Relaxed structures from a DFT study of In on Mo's site at the ⟨100⟩ edge dislocation in Mo (Im-3m)

They can include metastable forms and reference structures, such as a clean host or a free molecule. Learned potentials proposed many of the starting structures, and made any amorphous part.

The defect in the dipole's cell (InMo587), relaxed in PBEsol with the first 386 atoms held:
588
Lattice="33.1361 0 0 0.0801 30.9729 2.2131 0 0 8.8525" pbc="T T T"
Mo 2.434 0.115 2.214
Mo 5.752 0.269 2.214
Mo 12.323 0.321 2.215
Mo 9.05 0.395 2.215
Mo 0.67 2.172 2.214
Mo 3.99 2.324 2.214
Mo 14.122 2.3 2.215
Mo 7.349 2.524 2.214
Mo 10.694 2.629 2.215
Mo 28.83 4.128 2.214
Mo 15.973 4.303 2.215
Mo 32.056 4.253 2.214
Mo 2.166 4.386 2.214
Mo 5.458 4.538 2.214
Mo 12.685 4.525 2.216
Mo 8.857 4.796 2.215
Mo 24.039 6.228 2.215
Mo 20.884 6.273 2.215
Mo 27.196 6.273 2.215
Mo 17.724 6.394 2.215
Mo 30.359 6.372 2.214
Mo 0.39 6.494 2.215
Mo 3.573 6.622 2.215
Mo 11.289 6.626 2.218
Mo 14.548 6.554 2.215
Mo 6.757 6.777 2.215
Mo 19.416 8.543 2.215
Mo 22.511 8.459 2.215
Mo 25.614 8.457 2.215
Mo 28.721 8.528 2.214
Mo 31.82 8.642 2.214
Mo 16.344 8.687 2.215
Mo 1.76 8.773 2.214
Mo 13.34 8.846 2.216
Mo 4.787 8.926 2.214
Mo 7.712 9.121 2.216
Mo 10.466 9.086 2.216
Mo 21.018 10.728 2.215
Mo 24.078 10.677 2.214
Mo 27.144 10.715 2.214
Mo 30.202 10.817 2.214
Mo 17.98 10.856 2.215
Mo 0.104 10.951 2.214
Mo 14.979 11.032 2.215
Mo 3.113 11.105 2.214
Mo 12.019 11.245 2.215
Mo 6.087 11.284 2.215
Mo 9.059 11.44 2.216
Mo 22.566 12.93 2.214
Mo 25.606 12.921 2.214
Mo 19.54 13.039 2.215
Mo 28.644 13.005 2.214
Mo 31.664 13.139 2.214
Mo 16.539 13.212 2.215
Mo 1.531 13.295 2.214
Mo 13.554 13.409 2.215
Mo 4.524 13.46 2.214
Mo 7.526 13.598 2.215
Mo 10.556 13.59 2.215
Mo 24.084 15.144 2.214
Mo 21.055 15.217 2.214
Mo 27.115 15.193 2.214
Mo 30.127 15.33 2.214
Mo 18.055 15.391 2.215
Mo 33.128 15.487 2.214
Mo 2.993 15.645 2.214
Mo 15.066 15.583 2.214
Mo 6.005 15.781 2.215
Mo 9.036 15.83 2.215
Mo 12.066 15.757 2.214
Mo 31.589 17.68 2.214
Mo 1.456 17.835 2.215
Mo 13.58 17.935 2.214
Mo 4.477 17.969 2.215
Mo 10.555 18.044 2.214
Mo 7.514 18.054 2.215
Mo 33.016 20.023 2.215
Mo 2.918 20.157 2.215
Mo 12.102 20.246 2.214
Mo 5.977 20.26 2.215
Mo 9.043 20.297 2.214
Mo 1.3 22.333 2.214
Mo 4.4 22.446 2.214
Mo 7.506 22.517 2.214
Mo 10.61 22.515 2.213
Mo 2.761 24.602 2.214
Mo 5.925 24.702 2.214
Mo 9.081 24.747 2.214
Mo 1.064 26.721 2.214
Mo 4.29 26.847 2.214
Mo 7.504 26.938 2.214
Mo 10.705 26.945 2.214
Mo 2.599 28.945 2.214
Mo 5.874 29.08 2.214
Mo 9.124 29.161 2.214
Mo 0.778 0.038 4.427
Mo 4.091 0.192 4.427
Mo 7.407 0.346 4.428
Mo 10.68 0.395 4.428
Mo 32.161 2.1 4.427
Mo 2.322 2.247 4.427
Mo 5.661 2.414 4.427
Mo 12.339 2.514 4.428
Mo 9 2.595 4.428
Mo 30.44 4.188 4.428
Mo 0.538 4.319 4.428
Mo 14.342 4.405 4.428
Mo 3.791 4.456 4.427
Mo 7.144 4.661 4.428
Mo 10.455 4.899 4.429
Mo 22.459 6.238 4.428
Mo 25.615 6.241 4.428
Mo 19.301 6.326 4.428
Mo 28.774 6.317 4.427
Mo 31.938 6.432 4.428
Mo 16.128 6.475 4.428
Mo 1.97 6.557 4.427
Mo 12.932 6.615 4.43
Mo 5.148 6.69 4.428
Mo 8.415 6.878 4.427
Mo 24.06 8.447 4.428
Mo 20.96 8.493 4.428
Mo 27.167 8.486 4.428
Mo 17.872 8.609 4.428
Mo 30.271 8.582 4.427
Mo 0.225 8.705 4.427
Mo 3.281 8.844 4.428
Mo 14.824 8.769 4.429
Mo 11.86 8.926 4.429
Mo 6.259 9.002 4.428
Mo 9.098 9.301 4.43
Mo 22.546 10.692 4.428
Mo 25.611 10.685 4.427
Mo 19.496 10.786 4.428
Mo 28.675 10.76 4.427
Mo 16.474 10.94 4.428
Mo 31.725 10.88 4.427
Mo 1.613 11.026 4.427
Mo 13.495 11.123 4.428
Mo 4.602 11.191 4.428
Mo 7.555 11.398 4.428
Mo 10.557 11.389 4.429
Mo 24.086 12.912 4.427
Mo 21.05 12.973 4.428
Mo 27.127 12.953 4.427
Mo 18.036 13.118 4.428
Mo 30.156 13.068 4.427
Mo 0.031 13.216 4.427
Mo 15.046 13.31 4.428
Mo 3.028 13.378 4.427
Mo 6.022 13.54 4.428
Mo 12.062 13.508 4.428
Mo 9.043 13.622 4.428
Mo 22.567 15.163 4.427
Mo 25.603 15.153 4.427
Mo 19.554 15.298 4.428
Mo 28.623 15.259 4.427
Mo 31.628 15.407 4.428
Mo 16.56 15.487 4.427
Mo 1.492 15.567 4.427
Mo 4.498 15.715 4.428
Mo 13.567 15.676 4.427
Mo 7.518 15.821 4.428
Mo 10.553 15.811 4.428
Mo 30.093 17.596 4.428
Mo 33.089 17.759 4.428
Mo 2.965 17.906 4.428
Mo 15.084 17.856 4.427
Mo 5.994 18.022 4.428
Mo 12.071 18.002 4.427
Mo 9.035 18.062 4.428
Mo 31.508 19.949 4.428
Mo 1.396 20.094 4.428
Mo 4.446 20.214 4.428
Mo 7.51 20.289 4.427
Mo 10.575 20.283 4.427
Mo 32.895 22.269 4.428
Mo 2.85 22.392 4.428
Mo 5.954 22.488 4.427
Mo 9.06 22.527 4.427
Mo 12.161 22.481 4.427
Mo 1.182 24.542 4.427
Mo 4.346 24.657 4.427
Mo 7.506 24.734 4.427
Mo 10.661 24.736 4.427
Mo 2.68 26.786 4.427
Mo 5.898 26.898 4.427
Mo 9.107 26.956 4.427
Mo 0.96 28.874 4.427
Mo 4.24 29.016 4.427
Mo 7.503 29.132 4.427
Mo 10.745 29.151 4.428
Mo 32.342 30.936 4.427
Mo 2.434 0.115 6.641
Mo 5.753 0.269 6.64
Mo 12.323 0.321 6.641
Mo 9.05 0.395 6.641
Mo 0.67 2.172 6.641
Mo 3.99 2.324 6.64
Mo 14.122 2.3 6.641
Mo 7.349 2.524 6.641
Mo 10.694 2.629 6.641
Mo 28.83 4.128 6.641
Mo 15.973 4.303 6.641
Mo 32.056 4.253 6.641
Mo 2.166 4.386 6.641
Mo 5.458 4.538 6.64
Mo 12.685 4.525 6.642
Mo 8.857 4.797 6.641
Mo 24.039 6.228 6.641
Mo 20.884 6.273 6.641
Mo 27.196 6.273 6.641
Mo 17.724 6.394 6.641
Mo 30.359 6.372 6.64
Mo 0.39 6.494 6.641
Mo 3.573 6.622 6.641
Mo 11.289 6.626 6.643
Mo 14.548 6.554 6.642
Mo 6.757 6.777 6.641
Mo 19.416 8.543 6.641
Mo 22.511 8.459 6.641
Mo 25.614 8.457 6.641
Mo 28.721 8.528 6.641
Mo 31.82 8.642 6.64
Mo 16.344 8.687 6.642
Mo 1.76 8.773 6.64
Mo 13.34 8.846 6.643
Mo 4.787 8.926 6.641
Mo 7.712 9.121 6.642
Mo 10.466 9.086 6.643
Mo 21.018 10.728 6.641
Mo 24.078 10.677 6.641
Mo 27.144 10.715 6.64
Mo 30.202 10.817 6.64
Mo 17.98 10.856 6.641
Mo 0.104 10.951 6.64
Mo 14.979 11.032 6.641
Mo 3.113 11.105 6.64
Mo 12.019 11.245 6.641
Mo 6.087 11.284 6.641
Mo 9.059 11.44 6.642
Mo 22.566 12.93 6.641
Mo 25.606 12.921 6.64
Mo 19.54 13.039 6.641
Mo 28.644 13.005 6.64
Mo 31.664 13.139 6.64
Mo 16.539 13.212 6.641
Mo 1.531 13.295 6.64
Mo 13.554 13.409 6.641
Mo 4.524 13.46 6.64
Mo 7.526 13.598 6.641
Mo 10.556 13.59 6.641
Mo 24.084 15.144 6.64
Mo 21.055 15.217 6.64
Mo 27.115 15.193 6.64
Mo 30.127 15.33 6.64
Mo 18.055 15.391 6.641
Mo 33.128 15.487 6.64
Mo 2.993 15.645 6.641
Mo 15.066 15.583 6.64
Mo 6.005 15.781 6.641
Mo 9.036 15.83 6.641
Mo 12.066 15.757 6.641
Mo 31.589 17.68 6.641
Mo 1.456 17.835 6.641
Mo 13.58 17.935 6.64
Mo 4.477 17.969 6.641
Mo 10.555 18.044 6.64
Mo 7.514 18.054 6.641
Mo 33.016 20.023 6.641
Mo 2.918 20.157 6.641
Mo 12.102 20.246 6.64
Mo 5.977 20.26 6.641
Mo 9.043 20.297 6.64
Mo 1.3 22.333 6.641
Mo 4.4 22.446 6.641
Mo 7.506 22.517 6.64
Mo 10.61 22.515 6.64
Mo 2.761 24.602 6.641
Mo 5.925 24.702 6.64
Mo 9.081 24.747 6.64
Mo 1.064 26.721 6.64
Mo 4.29 26.847 6.64
Mo 7.504 26.938 6.64
Mo 10.705 26.945 6.64
Mo 2.599 28.945 6.64
Mo 5.874 29.08 6.64
Mo 9.124 29.161 6.64
Mo 0.778 0.038 8.854
Mo 4.091 0.192 8.854
Mo 7.407 0.346 8.854
Mo 10.68 0.395 8.855
Mo 32.161 2.1 8.854
Mo 2.322 2.247 8.854
Mo 5.661 2.414 8.854
Mo 12.339 2.514 8.855
Mo 9 2.595 8.855
Mo 30.44 4.188 8.854
Mo 0.538 4.319 8.854
Mo 14.341 4.405 8.855
Mo 3.791 4.456 8.854
Mo 7.144 4.661 8.855
Mo 10.456 4.897 8.856
Mo 22.459 6.238 8.855
Mo 25.615 6.241 8.855
Mo 19.301 6.326 8.855
Mo 28.774 6.317 8.854
Mo 31.938 6.432 8.855
Mo 16.128 6.475 8.855
Mo 1.97 6.557 8.854
Mo 12.932 6.615 8.857
Mo 5.148 6.69 8.855
Mo 8.415 6.878 8.854
Mo 24.06 8.447 8.855
Mo 20.96 8.493 8.855
Mo 27.167 8.486 8.854
Mo 17.872 8.609 8.855
Mo 30.271 8.582 8.854
Mo 0.225 8.705 8.854
Mo 3.281 8.844 8.854
Mo 14.824 8.769 8.856
Mo 11.86 8.926 8.856
Mo 6.259 9.002 8.855
Mo 9.098 9.301 8.856
Mo 22.546 10.692 8.854
Mo 25.611 10.685 8.854
Mo 19.496 10.786 8.855
Mo 28.675 10.76 8.854
Mo 16.474 10.94 8.855
Mo 31.725 10.88 8.854
Mo 1.613 11.026 8.854
Mo 13.495 11.123 8.855
Mo 4.602 11.192 8.854
Mo 7.555 11.398 8.854
Mo 10.557 11.389 8.855
Mo 24.086 12.912 8.854
Mo 21.05 12.973 8.854
Mo 27.127 12.953 8.854
Mo 18.036 13.118 8.855
Mo 30.156 13.068 8.854
Mo 0.031 13.216 8.854
Mo 15.046 13.31 8.855
Mo 3.028 13.378 8.854
Mo 6.022 13.54 8.855
Mo 12.062 13.508 8.855
Mo 9.043 13.622 8.855
Mo 22.567 15.163 8.854
Mo 25.603 15.153 8.854
Mo 19.554 15.298 8.854
Mo 28.623 15.259 8.854
Mo 31.628 15.407 8.854
Mo 16.56 15.487 8.854
Mo 1.492 15.567 8.854
Mo 4.498 15.715 8.855
Mo 13.567 15.676 8.854
Mo 7.518 15.821 8.855
Mo 10.553 15.811 8.854
Mo 30.093 17.596 8.855
Mo 33.089 17.759 8.855
Mo 2.965 17.906 8.854
Mo 15.084 17.856 8.854
Mo 5.994 18.022 8.855
Mo 12.071 18.002 8.854
Mo 9.035 18.062 8.854
Mo 31.508 19.949 8.854
Mo 1.396 20.094 8.855
Mo 4.446 20.214 8.854
Mo 7.51 20.289 8.854
Mo 10.575 20.283 8.854
Mo 32.895 22.269 8.854
Mo 2.85 22.392 8.854
Mo 5.954 22.488 8.854
Mo 9.06 22.527 8.854
Mo 12.161 22.481 8.854
Mo 1.182 24.542 8.854
Mo 4.346 24.657 8.854
Mo 7.506 24.734 8.854
Mo 10.661 24.736 8.853
Mo 2.68 26.786 8.854
Mo 5.898 26.898 8.854
Mo 9.107 26.956 8.854
Mo 0.96 28.874 8.854
Mo 4.24 29.016 8.854
Mo 7.503 29.132 8.854
Mo 10.745 29.151 8.854
Mo 32.342 30.936 8.854
Mo 15.671 0.067 2.215
Mo 23.994 1.805 2.214
Mo 20.758 1.867 2.214
Mo 27.244 1.894 2.215
Mo 30.522 2.031 2.214
Mo 17.473 2.063 2.214
Mo 22.416 4.026 2.215
Mo 25.615 4.034 2.215
Mo 19.209 4.131 2.215
Mo 22.565 17.387 2.213
Mo 25.592 17.379 2.214
Mo 28.595 17.513 2.215
Mo 19.567 17.565 2.212
Mo 16.581 17.761 2.215
Mo 24.06 19.546 2.212
Mo 21.098 19.729 2.211
Mo 27.032 19.692 2.213
Mo 18.137 19.94 2.213
Mo 30.007 19.866 2.215
Mo 15.137 20.115 2.214
Mo 22.643 21.888 2.214
Mo 25.409 21.856 2.22
Mo 28.342 22.041 2.217
Mo 19.768 22.126 2.216
Mo 31.365 22.198 2.215
Mo 16.764 22.281 2.213
Mo 13.699 22.429 2.214
Mo 26.406 24.187 2.21
Mo 29.569 24.346 2.215
Mo 18.533 24.419 2.214
Mo 32.737 24.478 2.214
Mo 15.379 24.578 2.215
Mo 12.229 24.701 2.214
Mo 24.384 26.168 2.233
Mo 27.712 26.432 2.213
Mo 20.381 26.459 2.239
Mo 30.972 26.588 2.215
Mo 17.115 26.672 2.212
Mo 13.902 26.842 2.214
Mo 22.448 28.309 2.194
Mo 25.815 28.452 2.219
Mo 18.96 28.678 2.221
Mo 29.151 28.656 2.216
Mo 32.457 28.804 2.214
Mo 15.636 28.915 2.214
Mo 12.361 29.103 2.215
Mo 20.799 30.642 2.225
Mo 24.072 30.564 2.216
Mo 27.374 30.709 2.217
Mo 17.437 30.915 2.215
Mo 30.691 30.863 2.215
Mo 21.788 24.316 2.308
Mo 13.979 0.2 4.428
Mo 22.376 1.813 4.426
Mo 25.615 1.84 4.43
Mo 19.119 1.956 4.427
Mo 28.881 1.962 4.427
Mo 15.803 2.176 4.427
Mo 24.012 4.014 4.429
Mo 20.812 4.065 4.429
Mo 27.22 4.078 4.426
Mo 17.585 4.215 4.426
Mo 24.077 17.356 4.427
Mo 27.096 17.436 4.427
Mo 21.059 17.467 4.427
Mo 18.076 17.662 4.427
Mo 22.562 19.592 4.427
Mo 25.561 19.585 4.427
Mo 19.622 19.845 4.427
Mo 28.518 19.779 4.428
Mo 16.644 20.03 4.427
Mo 13.622 20.186 4.427
Mo 24.012 21.7 4.426
Mo 21.244 22.048 4.426
Mo 26.867 21.966 4.427
Mo 29.845 22.125 4.428
Mo 18.283 22.198 4.426
Mo 15.239 22.361 4.427
Mo 24.746 24.091 4.43
Mo 27.994 24.278 4.427
Mo 20.164 24.36 4.425
Mo 31.16 24.415 4.428
Mo 16.971 24.496 4.427
Mo 13.809 24.647 4.427
Mo 22.741 26.03 4.427
Mo 26.032 26.314 4.428
Mo 29.344 26.517 4.428
Mo 18.741 26.574 4.426
Mo 32.589 26.654 4.427
Mo 15.52 26.761 4.427
Mo 12.303 26.906 4.428
Mo 20.811 28.436 4.426
Mo 24.13 28.372 4.427
Mo 27.478 28.561 4.428
Mo 30.809 28.73 4.428
Mo 17.297 28.805 4.427
Mo 13.996 29.017 4.428
Mo 22.444 30.55 4.427
Mo 25.718 30.628 4.427
Mo 19.142 30.772 4.427
Mo 29.034 30.786 4.428
Mo 21.789 24.317 6.541
Mo 15.671 0.07 6.641
Mo 23.995 1.803 6.641
Mo 20.758 1.86 6.64
Mo 27.25 1.901 6.641
Mo 30.525 2.031 6.641
Mo 17.47 2.067 6.641
Mo 22.416 4.024 6.641
Mo 25.615 4.036 6.641
Mo 19.208 4.132 6.641
Mo 22.565 17.387 6.64
Mo 25.592 17.379 6.641
Mo 28.595 17.513 6.641
Mo 19.567 17.565 6.641
Mo 16.581 17.76 6.639
Mo 24.06 19.546 6.641
Mo 21.098 19.729 6.642
Mo 27.032 19.691 6.641
Mo 18.137 19.94 6.641
Mo 30.007 19.866 6.641
Mo 15.137 20.115 6.64
Mo 22.644 21.889 6.638
Mo 25.41 21.855 6.633
Mo 28.342 22.041 6.639
Mo 19.768 22.126 6.635
Mo 31.365 22.198 6.641
Mo 16.764 22.281 6.64
Mo 13.699 22.429 6.64
Mo 26.407 24.186 6.645
Mo 29.569 24.346 6.64
Mo 18.533 24.419 6.638
Mo 32.737 24.479 6.64
Mo 15.379 24.578 6.638
Mo 12.229 24.701 6.641
Mo 24.387 26.171 6.624
Mo 27.712 26.432 6.643
Mo 20.382 26.459 6.612
Mo 30.972 26.588 6.64
Mo 17.115 26.672 6.642
Mo 13.902 26.842 6.64
Mo 25.817 28.453 6.637
Mo 18.96 28.678 6.632
Mo 29.152 28.656 6.64
Mo 32.457 28.804 6.64
Mo 15.636 28.915 6.641
Mo 12.361 29.103 6.641
Mo 20.798 30.641 6.629
Mo 24.071 30.564 6.639
Mo 27.375 30.709 6.639
Mo 17.437 30.915 6.639
Mo 30.691 30.863 6.641
Mo 22.449 28.308 6.661
Mo 13.98 0.2 8.854
Mo 22.376 1.813 8.855
Mo 25.615 1.84 8.852
Mo 19.119 1.956 8.854
Mo 28.881 1.961 8.855
Mo 15.802 2.176 8.855
Mo 24.012 4.014 8.853
Mo 20.812 4.065 8.852
Mo 27.22 4.077 8.856
Mo 17.585 4.215 8.855
Mo 24.077 17.357 8.853
Mo 27.096 17.435 8.853
Mo 21.059 17.466 8.853
Mo 18.074 17.663 8.853
Mo 22.567 19.594 8.853
Mo 25.561 19.586 8.854
Mo 28.519 19.777 8.854
Mo 19.625 19.854 8.853
Mo 16.643 20.028 8.853
Mo 13.621 20.186 8.853
Mo 24.023 21.708 8.852
Mo 26.867 21.97 8.853
Mo 21.253 22.052 8.852
Mo 29.845 22.124 8.854
Mo 18.284 22.2 8.852
Mo 15.24 22.361 8.853
Mo 24.805 24.114 8.852
Mo 20.106 24.33 8.852
Mo 28.016 24.267 8.854
Mo 31.165 24.414 8.854
Mo 16.963 24.492 8.853
Mo 13.808 24.647 8.853
In 22.458 26.062 8.853
Mo 26.078 26.325 8.854
Mo 29.349 26.517 8.854
Mo 18.738 26.573 8.852
Mo 32.59 26.655 8.854
Mo 15.523 26.759 8.853
Mo 12.304 26.906 8.854
Mo 24.203 28.402 8.853
Mo 20.686 28.507 8.852
Mo 27.503 28.571 8.855
Mo 30.81 28.732 8.854
Mo 17.293 28.807 8.853
Mo 13.996 29.017 8.854
Mo 22.437 30.567 8.854
Mo 25.73 30.63 8.854
Mo 19.125 30.783 8.853
Mo 29.035 30.792 8.854
